Relaxed crystal structures

Mo3Se4 (R-3), no spin, relaxed in r2SCAN:
{"group": "R-3", "cell": {"a": 9.736, "c": 11.357}, "sites": [["Mo", "18f", 0.836, 0.8509, 0.3994], ["Se", "18f", 0.9699, 0.6785, 0.4165], ["Se", "6c", 0, 0, 0.2207]]}

MgRh2Se4 (Fd-3m), relaxed in r2SCAN:
{"group": "Fd-3m", "origin": 2, "cell": {"a": 10.621}, "sites": [["Mg", "8a", 0.125, 0.125, 0.125], ["Rh", "16d", 0.5, 0.5, 0.5], ["Se", "32e", 0.2653, 0.2653, 0.2653]]}

La3Se4 (I-43d), no spin, relaxed in r2SCAN:
{"group": "I-43d", "cell": {"a": 9.103}, "sites": [["La", "12a", 0.375, 0, 0.25], ["Se", "16c", 0.0746, 0.0746, 0.0746]]}
